Relaxed structures: Fm-3m NaBr(100) on Fd-3m ZnAl2O4(100)

2 cells of NaBr(100) on 1 of ZnAl2O4(100), with [010] along [011]; the film is strained by −3.2% and −3.2% in the plane and +1.4% along its normal. The learned potential PET-MAD placed the film on the substrate, for up to three pairs of terminations. DFT then relaxed up to 6 Å on each side of the interface, with the rest of the substrate held and the rest of the film rigid, and the same atoms of each slab alone.

The interface (18 Al, 14 Br, 14 Na, 36 O and 9 Zn atoms), relaxed in r2SCAN+rVV10:
91
Lattice="5.7 0 0 0 5.7 0 0 0 51.84" pbc="T T F"
O 1.222 3.282 6.55
O 4.199 5.044 7.042
Al 5.586 4.091 7.131
Zn 2.373 2.898 7.937
O 5.65 1.139 8.844
Al 4.188 5.674 8.764
O 0.074 4.367 8.905
O 2.756 1.27 8.971
O 2.735 4.435 9.131
Al 1.321 0.015 9.191
Zn 5.686 2.701 9.972
O 4.08 0.008 10.834
O 1.575 0.033 10.978
Al 2.866 1.433 10.996
Al 2.852 4.278 10.996
O 1.579 2.838 11.104
O 4.114 2.848 11.096
Zn 5.621 0 12.01
O 2.85 1.587 12.895
O 2.85 4.113 12.895
Al 1.425 2.85 13.009
Al 4.275 2.85 13.009
O 0 1.587 13.124
O 0 4.113 13.124
Zn 2.85 0 14.017
O 1.263 2.85 14.91
O 4.437 2.85 14.91
Al 0 1.425 15.025
Al 0 4.275 15.025
O 1.263 0 15.139
O 4.437 0 15.139
Zn 2.85 2.85 16.032
O 0 1.263 16.925
O 0 4.437 16.925
Al 1.425 0 17.04
Al 4.275 0 17.04
O 2.85 1.263 17.154
O 2.85 4.437 17.154
Zn 0 2.85 18.048
O 1.587 0 18.941
O 4.113 0 18.941
Al 2.85 1.425 19.055
Al 2.85 4.275 19.055
O 1.587 2.85 19.17
O 4.113 2.85 19.17
Zn 5.699 5.625 20.055
O 2.857 1.577 20.963
O 2.852 4.113 20.97
O 5.693 1.577 21.089
Al 1.428 2.855 21.071
Al 4.274 2.859 21.065
O 0.001 4.082 21.232
Zn 2.938 5.681 22.113
Al 5.696 1.32 22.881
O 1.267 2.743 22.957
O 4.434 2.763 23.04
O 1.305 0.033 23.24
O 4.537 5.682 23.164
Al 5.679 4.216 23.267
Zn 2.848 2.306 24.04
O 0.394 4.231 25.028
Al 1.541 5.505 25.075
O 2.553 1.123 25.401
Na 5.619 3.784 27.143
Br 2.817 4.1 27.123
Br 0.021 0.987 27.354
Na 2.929 1.274 27.531
Na 0.012 1.054 30.292
Br 5.676 3.908 30.256
Na 2.823 3.987 30.272
Br 2.857 1.128 30.377
Na 2.843 1.094 33.293
Br 5.693 1.094 33.293
Br 2.843 3.944 33.293
Na 5.693 3.944 33.293
Br 2.843 1.094 36.278
Na 5.693 1.094 36.278
Na 2.843 3.944 36.278
Br 5.693 3.944 36.278
Na 2.843 1.094 39.263
Br 5.693 1.094 39.263
Br 2.843 3.944 39.263
Na 5.693 3.944 39.263
Br 2.849 1.095 42.228
Br 5.699 3.945 42.228
Na 0.002 1.098 42.269
Na 2.852 3.948 42.269
Na 2.849 1.095 45.156
Na 5.699 3.945 45.156
Br 5.699 1.094 45.308
Br 2.849 3.944 45.308

The strained slab of Fm-3m NaBr(100) alone (14 Br and 14 Na atoms), relaxed in r2SCAN+rVV10:
28
Lattice="5.7 0 0 0 5.7 0 0 0 32" pbc="T T F"
Br 0.004 1.106 6.973
Br 2.858 3.939 6.98
Na 2.853 1.093 7.149
Na 0.009 3.958 7.124
Na 5.698 1.091 9.997
Na 2.848 3.941 9.996
Br 5.699 3.943 10.047
Br 2.849 1.087 10.053
Na 2.844 1.089 13.011
Br 5.694 1.089 13.011
Br 2.844 3.939 13.011
Na 5.694 3.939 13.011
Br 2.844 1.089 15.997
Na 5.694 1.089 15.997
Na 2.844 3.939 15.997
Br 5.694 3.939 15.997
Na 2.844 1.089 18.982
Br 5.694 1.089 18.982
Br 2.844 3.939 18.982
Na 5.694 3.939 18.982
Br 2.85 1.09 21.946
Br 0 3.94 21.946
Na 0.003 1.093 21.987
Na 2.853 3.943 21.987
Na 2.85 1.09 24.874
Na 0 3.94 24.874
Br 0 1.089 25.027
Br 2.85 3.939 25.027

The interface (18 Al, 14 Br, 14 Na, 36 O and 9 Zn atoms), relaxed in r2SCAN+rVV10:
91
Lattice="5.7 0 0 0 5.7 0 0 0 53.76" pbc="T T F"
O 1.256 3.025 7.44
O 4.094 4.468 7.949
Al 5.627 3.745 8.115
Zn 2.728 3.066 8.581
O 5.605 1.133 9.618
Al 4.187 5.598 9.677
O 2.794 1.261 9.761
O 0.087 4.39 9.774
Al 1.339 0.063 9.988
O 2.712 4.457 10.005
Zn 5.699 2.673 10.825
O 4.083 0.008 11.681
O 1.557 0.072 11.792
Al 2.865 1.448 11.806
Al 2.824 4.29 11.843
O 4.112 2.855 11.932
O 1.567 2.847 11.951
Zn 5.629 0.003 12.852
O 2.85 1.587 13.733
O 2.85 4.113 13.733
Al 1.425 2.85 13.848
Al 4.275 2.85 13.848
O 0 1.587 13.962
O 0 4.113 13.962
Zn 2.85 0 14.855
O 1.263 2.85 15.748
O 4.437 2.85 15.748
Al 0 1.425 15.863
Al 0 4.275 15.863
O 1.263 0 15.977
O 4.437 0 15.977
Zn 2.85 2.85 16.87
O 0 1.263 17.763
O 0 4.437 17.763
Al 1.425 0 17.878
Al 4.275 0 17.878
O 2.85 1.263 17.992
O 2.85 4.437 17.992
Zn 0 2.85 18.886
O 1.587 0 19.779
O 4.113 0 19.779
Al 2.85 1.425 19.893
Al 2.85 4.275 19.893
O 1.587 2.85 20.008
O 4.113 2.85 20.008
Zn 5.697 0.025 20.879
O 2.851 1.575 21.814
O 2.856 4.127 21.805
Al 4.262 2.833 21.921
Al 1.439 2.868 21.909
O 0.027 1.605 22.001
O 5.679 4.114 21.957
Zn 2.938 5.692 22.989
O 1.246 2.914 23.784
Al 5.65 4.319 23.785
Al 0.057 1.445 23.881
O 4.454 2.856 23.889
O 4.585 0.069 23.961
O 1.273 5.624 24.153
Zn 2.81 2.919 25.185
Al 1.988 0.013 25.851
O 3.189 4.547 26.036
O 1.69 1.663 26.081
Br 0.732 4.84 27.885
Na 1.046 2.02 28.216
Na 3.679 4.644 28.242
Br 3.909 1.843 28.483
Na 3.861 1.919 31.329
Br 1.01 1.961 31.286
Na 0.964 4.815 31.339
Br 3.817 4.769 31.29
Na 0.991 1.942 34.295
Br 3.841 1.942 34.295
Br 0.991 4.792 34.295
Na 3.841 4.792 34.295
Br 0.991 1.942 37.28
Na 3.841 1.942 37.28
Na 0.991 4.792 37.28
Br 3.841 4.792 37.28
Na 0.991 1.942 40.266
Br 3.841 1.942 40.266
Br 0.991 4.792 40.266
Na 3.841 4.792 40.266
Br 0.998 1.943 43.23
Br 3.848 4.793 43.23
Na 3.851 1.946 43.271
Na 1.001 4.796 43.271
Na 0.997 1.943 46.158
Na 3.847 4.793 46.158
Br 3.848 1.942 46.311
Br 0.998 4.792 46.311
